Relaxed structures from a DFT study of the intrinsic stacking fault on (111) in a random fcc Cu0.917Ni0.083 alloy

They can include metastable forms and reference structures, such as a clean host or a free molecule. Learned potentials proposed many of the starting structures, and made any amorphous part.

The alloy (Cu66Ni6), relaxed in r2SCAN:
72
Lattice="7.5601 -4.3648 0 0 8.7296 0 1.26 0.7275 12.3595" pbc="T T T"
Cu 5.04 -1.452 1.029
Cu 7.566 -1.442 1.031
Cu 1.267 0.728 1.036
Cu 3.773 0.729 1.035
Cu 6.31 0.734 1.023
Cu 2.518 2.911 1.039
Cu 5.045 2.909 1.026
Cu 7.56 2.894 1.022
Ni 1.261 5.088 1.033
Cu 3.769 5.087 1.032
Cu 6.302 5.093 1.03
Cu 2.513 7.26 1.032
Cu 7.574 -2.907 3.086
Cu 3.772 -0.721 3.088
Cu 6.298 -0.724 3.091
Ni 2.52 1.453 3.086
Cu 5.028 1.454 3.087
Cu 7.565 1.452 3.079
Cu 1.271 3.638 3.086
Cu 3.771 3.627 3.098
Cu 6.301 3.639 3.088
Cu 2.515 5.806 3.089
Cu 5.041 5.819 3.085
Cu 1.265 8.01 3.087
Cu 6.299 -2.183 5.144
Cu 2.527 0.012 5.144
Cu 7.572 0.002 5.147
Cu 1.271 2.193 5.132
Cu 3.77 2.182 5.147
Cu 6.303 2.181 5.141
Ni 2.52 4.365 5.148
Cu 5.026 4.36 5.147
Cu 7.562 4.366 5.147
Cu 1.269 6.54 5.145
Cu 3.775 6.538 5.141
Cu 5.036 0.003 5.155
Cu 7.559 -1.458 7.2
Cu 5.033 -1.446 7.203
Cu 1.277 0.732 7.201
Ni 3.79 0.735 7.21
Cu 6.286 0.73 7.21
Cu 2.524 2.909 7.193
Cu 5.035 2.894 7.208
Cu 7.562 2.91 7.203
Cu 1.264 5.092 7.197
Cu 3.773 5.09 7.196
Cu 6.298 5.089 7.202
Cu 2.528 7.293 7.2
Cu 7.56 -2.911 9.264
Cu 3.78 -0.708 9.255
Cu 6.299 -0.718 9.266
Cu 2.536 1.454 9.254
Ni 5.031 1.451 9.252
Cu 7.549 1.459 9.268
Cu 1.262 3.639 9.262
Cu 3.789 3.633 9.264
Cu 6.299 3.621 9.27
Cu 2.52 5.824 9.265
Cu 5.038 5.822 9.262
Cu 1.252 7.997 9.272
Cu 5.039 -1.456 11.327
Cu 7.559 -1.455 11.327
Cu 1.26 0.716 11.332
Cu 3.789 0.729 11.32
Cu 6.298 0.744 11.325
Cu 2.517 2.906 11.328
Cu 5.048 2.903 11.323
Ni 7.556 2.914 11.327
Cu 1.257 5.105 11.334
Cu 3.769 5.092 11.339
Cu 6.302 5.081 11.328
Cu 2.512 7.268 11.338

The alloy (Cu66Ni6), relaxed in r2SCAN:
72
Lattice="7.5601 -4.3648 0 0 8.7296 0 -1.26 0.7275 12.3597" pbc="T T T"
Cu 5.05 -2.911 1.046
Cu 1.245 -0.719 1.041
Cu 3.777 -0.727 1.046
Ni -0.002 1.436 1.034
Cu 2.509 1.455 1.044
Cu 5.041 1.454 1.044
Cu 3.784 3.641 1.048
Cu 6.313 3.645 1.039
Cu 2.52 5.819 1.044
Cu 6.313 -0.741 1.055
Cu 1.246 3.624 1.051
Cu -0.004 5.805 1.054
Cu 6.31 -2.184 3.107
Cu -0.008 0.011 3.106
Cu 2.518 -0.004 3.111
Cu 5.054 -0.005 3.106
Cu 1.247 2.188 3.097
Cu 3.777 2.181 3.105
Cu 6.303 2.174 3.107
Ni 0.001 4.364 3.111
Cu 2.505 4.364 3.108
Cu 5.042 4.367 3.116
Cu 1.25 6.539 3.107
Cu 3.778 6.547 3.106
Ni 6.297 -3.632 5.164
Cu 5.046 -1.467 5.165
Cu 1.246 0.73 5.163
Cu 3.783 0.724 5.163
Cu 6.308 0.726 5.157
Cu -0.003 2.909 5.156
Cu 2.522 2.907 5.163
Cu 5.045 2.923 5.167
Cu 1.258 5.094 5.164
Cu 3.782 5.095 5.172
Cu -0.01 7.292 5.164
Cu 2.517 7.268 5.172
Cu 3.775 -0.741 7.222
Cu 6.301 -0.729 7.224
Cu -0.003 1.457 7.212
Cu 2.523 1.456 7.222
Cu 5.044 1.454 7.218
Cu 1.268 3.65 7.222
Cu 3.781 3.653 7.232
Cu 6.294 3.65 7.223
Cu 0.011 5.824 7.22
Ni 2.517 5.821 7.216
Cu 5.035 5.811 7.223
Cu 1.264 7.996 7.225
Cu 6.294 -2.201 9.286
Cu 2.52 0.005 9.28
Cu 5.04 -0.003 9.279
Cu 1.26 2.185 9.275
Cu 3.791 2.2 9.28
Cu 6.299 2.191 9.276
Cu 0 4.362 9.28
Cu 2.538 4.374 9.272
Ni 5.055 4.368 9.288
Cu 1.269 6.545 9.272
Cu 3.782 6.536 9.27
Cu -0.014 8.733 9.284
Ni 6.295 -3.631 11.341
Cu 2.525 -1.458 11.34
Cu 5.05 -1.463 11.347
Cu 1.248 0.725 11.339
Cu 3.781 0.73 11.34
Cu 6.3 0.733 11.342
Cu -0.015 2.896 11.346
Cu 2.515 2.91 11.338
Cu 5.05 2.932 11.334
Cu 1.259 5.088 11.339
Cu 3.796 5.087 11.332
Cu -0.002 7.284 11.34

The alloy (Cu66Ni6), relaxed in r2SCAN:
72
Lattice="7.5601 -4.3648 0 0 8.7296 0 0 -1.4549 12.3604" pbc="T T T"
Cu 6.318 -3.644 1.025
Cu 5.046 -1.457 1.037
Cu 2.515 -1.446 1.041
Ni 1.25 0.733 1.034
Cu 3.765 0.724 1.037
Cu 6.3 0.732 1.034
Cu 0.011 2.901 1.045
Cu 2.504 2.892 1.042
Cu 5.035 2.906 1.036
Cu 1.262 5.098 1.037
Cu 3.783 5.087 1.035
Cu 0.008 7.294 1.03
Cu 3.775 -2.184 3.104
Cu 6.309 -2.187 3.101
Cu 0.013 0.004 3.101
Cu 2.508 0.014 3.094
Cu 5.036 0.001 3.102
Ni 1.26 2.17 3.095
Cu 3.772 2.186 3.102
Cu 6.305 2.188 3.112
Cu 0.003 4.35 3.1
Cu 2.509 4.35 3.101
Cu 5.043 4.368 3.102
Cu 1.248 6.547 3.111
Cu 6.306 -3.651 5.165
Cu 2.505 -1.454 5.163
Cu 5.041 -1.459 5.164
Cu 1.256 0.726 5.156
Cu 3.782 0.723 5.164
Cu 6.305 0.739 5.165
Cu 0.007 2.905 5.155
Cu 2.517 2.91 5.164
Cu 5.04 2.912 5.173
Ni 7.556 2.914 5.167
Cu 1.249 5.104 5.165
Cu 3.775 5.083 5.168
Cu 5.033 -2.925 7.218
Cu 1.256 -0.727 7.212
Cu 3.782 -0.725 7.223
Cu 6.302 -0.729 7.217
Cu 0 1.453 7.224
Cu 2.528 1.467 7.219
Cu 5.041 1.468 7.229
Cu 7.553 1.466 7.225
Cu 1.271 3.639 7.22
Ni 3.776 3.639 7.217
Cu 6.294 3.628 7.225
Cu 2.522 5.812 7.224
Cu 7.553 -4.383 9.286
Cu 3.778 -2.177 9.281
Cu 6.298 -2.185 9.276
Cu 2.521 0.003 9.275
Cu 5.052 0.017 9.281
Cu 7.559 0.007 9.275
Cu 1.261 2.178 9.281
Cu 3.798 2.19 9.271
Ni 6.313 2.186 9.29
Cu 2.527 4.362 9.271
Cu 5.04 4.354 9.268
Cu 1.247 6.551 9.287
Cu 6.303 -3.641 11.334
Cu 2.499 -1.452 11.343
Cu 5.038 -1.45 11.335
Cu 1.252 0.709 11.342
Cu 3.779 0.73 11.335
Cu 6.311 0.749 11.331
Cu 0.001 2.909 11.336
Cu 2.524 2.905 11.333
Cu 5.063 2.908 11.327
Cu 1.261 5.097 11.334
Cu 3.782 5.093 11.336
Ni 0.004 7.274 11.335

The alloy (Cu66Ni6), relaxed in r2SCAN:
72
Lattice="7.5601 -4.3648 0 0 8.7296 0 1.26 0.7275 12.3575" pbc="T T T"
Cu 5.044 -1.454 1.035
Cu 7.57 -1.46 1.045
Ni 1.253 0.721 1.023
Cu 3.76 0.728 1.033
Cu 6.297 0.733 1.03
Cu 2.504 2.899 1.04
Cu 5.037 2.91 1.035
Cu 7.568 2.924 1.024
Cu 1.261 5.085 1.04
Cu 3.784 5.089 1.03
Cu 6.32 5.09 1.023
Cu 2.515 7.28 1.037
Cu 7.577 -2.909 3.091
Cu 3.785 -0.729 3.097
Cu 6.314 -0.729 3.096
Cu 2.501 1.458 3.096
Cu 5.036 1.452 3.093
Cu 7.566 1.454 3.09
Ni 1.259 3.647 3.098
Cu 3.762 3.634 3.093
Cu 6.297 3.638 3.094
Cu 2.515 5.815 3.095
Cu 5.044 5.816 3.09
Cu 1.26 8.022 3.09
Cu 5.036 -1.461 5.166
Cu 7.572 -1.465 5.154
Ni 1.255 0.725 5.16
Cu 3.765 0.73 5.16
Cu 6.297 0.725 5.157
Cu 2.51 2.904 5.153
Cu 5.041 2.91 5.157
Cu 7.566 2.92 5.159
Cu 1.258 5.081 5.152
Cu 3.784 5.097 5.162
Cu 6.304 5.101 5.166
Cu 2.506 7.286 5.162
Cu 7.555 -2.919 7.224
Cu 3.782 -0.734 7.222
Cu 6.293 -0.743 7.219
Cu 2.516 1.454 7.214
Cu 5.044 1.455 7.221
Cu 7.562 1.454 7.217
Cu 1.261 3.633 7.223
Cu 3.788 3.649 7.221
Cu 6.301 3.651 7.224
Cu 2.528 5.821 7.219
Ni 5.037 5.82 7.215
Cu 1.253 8.015 7.224
Cu 6.3 -2.196 9.265
Cu 2.507 0.001 9.286
Cu 5.038 0.005 9.281
Cu 7.558 -0.003 9.275
Cu 1.254 2.163 9.287
Cu 3.781 2.184 9.274
Cu 6.311 2.199 9.277
Cu 2.52 4.359 9.281
Cu 5.058 4.373 9.269
Ni 7.573 4.367 9.289
Cu 3.787 6.544 9.268
Cu 1.258 6.555 9.272
Cu 5.042 -1.456 11.333
Cu 7.564 -1.46 11.334
Ni 1.263 0.726 11.335
Cu 3.76 0.728 11.34
Cu 6.298 0.733 11.334
Cu 2.512 2.89 11.342
Cu 5.038 2.913 11.333
Cu 7.57 2.928 11.328
Cu 1.26 5.092 11.335
Cu 3.784 5.087 11.333
Cu 6.322 5.09 11.326
Cu 2.521 7.275 11.333

The alloy (Cu66Ni6), relaxed in r2SCAN:
72
Lattice="7.5601 -4.3648 0 0 8.7296 0 -1.26 0.7275 12.3598" pbc="T T T"
Cu 6.321 -3.642 1.022
Cu 2.517 -1.451 1.035
Cu 5.044 -1.455 1.033
Ni 1.251 0.717 1.017
Cu 3.76 0.727 1.031
Cu 6.297 0.731 1.028
Cu 0.009 2.903 1.043
Cu 2.505 2.898 1.038
Cu 5.038 2.91 1.034
Cu 1.26 5.084 1.039
Cu 3.784 5.089 1.03
Cu 0.005 7.287 1.022
Cu 5.043 -2.912 3.086
Cu 1.254 -0.716 3.082
Cu 3.782 -0.73 3.091
Cu 6.317 -0.728 3.092
Cu 0.012 1.453 3.085
Cu 2.507 1.459 3.081
Cu 5.039 1.454 3.088
Ni 1.259 3.64 3.089
Cu 3.765 3.636 3.09
Cu 6.303 3.64 3.095
Cu 0.007 5.815 3.086
Cu 2.513 5.811 3.091
Cu 6.304 -2.194 5.149
Ni 0.002 0.001 5.147
Cu 2.507 0.003 5.149
Cu 1.254 2.185 5.141
Cu 3.777 2.181 5.149
Cu 0.006 4.365 5.145
Cu 5.041 -0.001 5.152
Cu 6.309 2.197 5.15
Cu 2.513 4.371 5.151
Cu 5.049 4.363 5.152
Cu 3.776 6.541 5.159
Cu 1.263 6.56 5.154
Cu 3.771 -0.739 7.215
Cu 6.303 -0.73 7.22
Cu 0.004 1.45 7.208
Cu 2.522 1.456 7.215
Cu 5.042 1.455 7.213
Cu 1.271 3.647 7.216
Cu 3.782 3.655 7.223
Cu 6.298 3.65 7.219
Cu 0.008 5.82 7.213
Ni 2.514 5.824 7.215
Cu 5.03 5.814 7.226
Cu 1.253 7.998 7.21
Cu 6.294 -2.202 9.286
Cu 2.517 0.003 9.28
Cu 5.037 -0.003 9.277
Cu 1.26 2.186 9.277
Cu 3.788 2.199 9.274
Cu 6.296 2.189 9.274
Cu 0.001 4.361 9.279
Cu 2.536 4.375 9.271
Ni 5.051 4.368 9.291
Cu 1.264 6.545 9.269
Cu 3.778 6.536 9.268
Cu -0.016 8.731 9.285
Cu 5.042 -1.46 11.334
Cu 1.239 0.728 11.339
Cu 3.776 0.733 11.335
Cu 6.3 0.725 11.334
Cu -0.01 2.89 11.342
Cu 2.52 2.913 11.333
Cu 5.049 2.927 11.327
Cu 1.263 5.086 11.335
Cu 3.801 5.09 11.328
Ni 6.301 5.09 11.334
Cu -0.001 7.275 11.335
Cu 2.521 7.273 11.334

The alloy (Cu66Ni6), relaxed in r2SCAN:
72
Lattice="7.5601 -4.3648 0 0 8.7296 0 0 -1.4549 12.3611" pbc="T T T"
Cu 6.32 -3.642 1.022
Cu 2.514 -1.451 1.034
Cu 5.043 -1.455 1.029
Ni 1.25 0.718 1.018
Cu 3.76 0.727 1.031
Cu 6.296 0.731 1.029
Cu 0.011 2.904 1.04
Cu 2.504 2.898 1.035
Cu 5.038 2.91 1.033
Cu 1.259 5.085 1.04
Cu 3.784 5.09 1.027
Cu 0.004 7.288 1.022
Cu 5.042 -2.911 3.084
Cu 1.254 -0.716 3.084
Cu 3.78 -0.731 3.09
Cu 6.315 -0.729 3.088
Cu 0.011 1.455 3.084
Cu 2.507 1.462 3.079
Cu 5.038 1.454 3.089
Ni 1.262 3.64 3.093
Cu 3.766 3.637 3.086
Cu 6.301 3.641 3.097
Cu 0.005 5.815 3.085
Cu 2.513 5.812 3.091
Ni 7.559 -4.36 5.142
Cu 6.307 -2.194 5.143
Cu 2.508 0.003 5.144
Cu 5.043 -0.003 5.145
Cu 1.256 2.183 5.137
Cu 3.78 2.182 5.144
Cu 6.307 2.196 5.147
Cu 0.008 4.364 5.138
Cu 2.52 4.367 5.145
Cu 1.253 6.565 5.144
Cu 3.78 -2.189 5.152
Cu 5.042 4.367 5.152
Cu 6.299 -3.641 7.199
Cu 2.526 -1.466 7.209
Cu 5.037 -1.465 7.208
Cu 7.558 -1.451 7.207
Cu 1.253 0.725 7.198
Cu 3.778 0.729 7.208
Cu 6.303 0.737 7.211
Cu 2.527 2.92 7.206
Cu 5.043 2.913 7.216
Cu 7.555 2.914 7.208
Cu 1.276 5.096 7.207
Ni 3.784 5.089 7.203
Cu 7.554 -4.383 9.28
Cu 3.777 -2.185 9.268
Cu 6.3 -2.187 9.273
Cu 2.524 0.001 9.273
Cu 5.05 0.013 9.273
Cu 7.556 0.006 9.269
Cu 1.263 2.179 9.274
Cu 3.797 2.185 9.273
Ni 6.309 2.187 9.287
Cu 2.525 4.37 9.265
Cu 5.037 4.364 9.262
Cu 1.24 6.551 9.281
Cu 6.304 -3.645 11.335
Cu 2.499 -1.455 11.341
Cu 5.035 -1.45 11.335
Cu 7.558 -1.457 11.334
Cu 1.25 0.706 11.341
Cu 3.779 0.73 11.335
Cu 6.308 0.744 11.329
Cu 2.521 2.906 11.337
Cu 5.061 2.908 11.327
Cu 1.257 5.092 11.335
Cu 3.779 5.091 11.332
Ni 0 7.271 11.334

The alloy (Cu66Ni6), relaxed in r2SCAN:
72
Lattice="7.5601 -4.3648 0 0 8.7296 0 1.26 0.7275 12.3578" pbc="T T T"
Cu 5.042 -1.454 1.032
Cu 7.571 -1.464 1.04
Ni 1.248 0.716 1.02
Cu 3.761 0.726 1.03
Cu 6.297 0.73 1.029
Cu 2.505 2.899 1.038
Cu 5.038 2.911 1.033
Cu 7.563 2.922 1.024
Cu 1.259 5.083 1.04
Cu 3.783 5.091 1.028
Cu 6.318 5.089 1.024
Cu 2.512 7.281 1.034
Cu 7.57 -2.911 3.086
Cu 3.779 -0.731 3.093
Cu 6.315 -0.73 3.087
Cu 7.564 1.448 3.085
Cu 2.507 1.461 3.078
Cu 5.036 1.453 3.087
Ni 1.259 3.639 3.094
Cu 3.765 3.637 3.088
Cu 6.3 3.641 3.097
Cu 2.512 5.813 3.088
Cu 5.04 5.818 3.085
Cu 1.251 8.013 3.087
Cu 6.307 -2.194 5.144
Cu 2.506 0.001 5.144
Cu 5.042 -0.003 5.145
Cu 7.567 0 5.139
Cu 1.256 2.182 5.137
Cu 3.782 2.181 5.146
Cu 6.305 2.195 5.146
Cu 2.52 4.367 5.146
Ni 7.557 4.371 5.145
Cu 1.251 6.564 5.144
Cu 5.042 4.368 5.153
Cu 3.778 6.54 5.153
Cu 5.036 -1.468 7.203
Cu 7.56 -1.454 7.204
Cu 1.256 0.729 7.194
Cu 3.781 0.73 7.202
Cu 6.303 0.729 7.199
Cu 2.527 2.921 7.202
Cu 5.041 2.924 7.213
Cu 7.557 2.922 7.199
Cu 1.272 5.096 7.202
Ni 3.782 5.092 7.199
Cu 6.296 5.084 7.201
Cu 2.525 7.266 7.205
Cu 7.561 -2.925 9.269
Cu 3.784 -0.724 9.265
Cu 6.302 -0.727 9.264
Cu 2.511 1.451 9.268
Cu 5.044 1.466 9.264
Cu 7.561 1.469 9.259
Cu 1.261 3.638 9.266
Cu 3.79 3.643 9.257
Ni 6.307 3.634 9.263
Cu 2.533 5.817 9.256
Cu 5.046 5.805 9.255
Cu 1.253 8.009 9.269
Cu 5.038 -1.455 11.328
Cu 7.564 -1.465 11.328
Ni 1.27 0.73 11.335
Cu 3.764 0.731 11.334
Cu 6.299 0.728 11.326
Cu 2.52 2.891 11.337
Cu 5.048 2.917 11.322
Cu 7.561 2.924 11.322
Cu 1.26 5.089 11.328
Cu 3.779 5.09 11.328
Cu 6.315 5.087 11.321
Cu 2.512 7.276 11.33
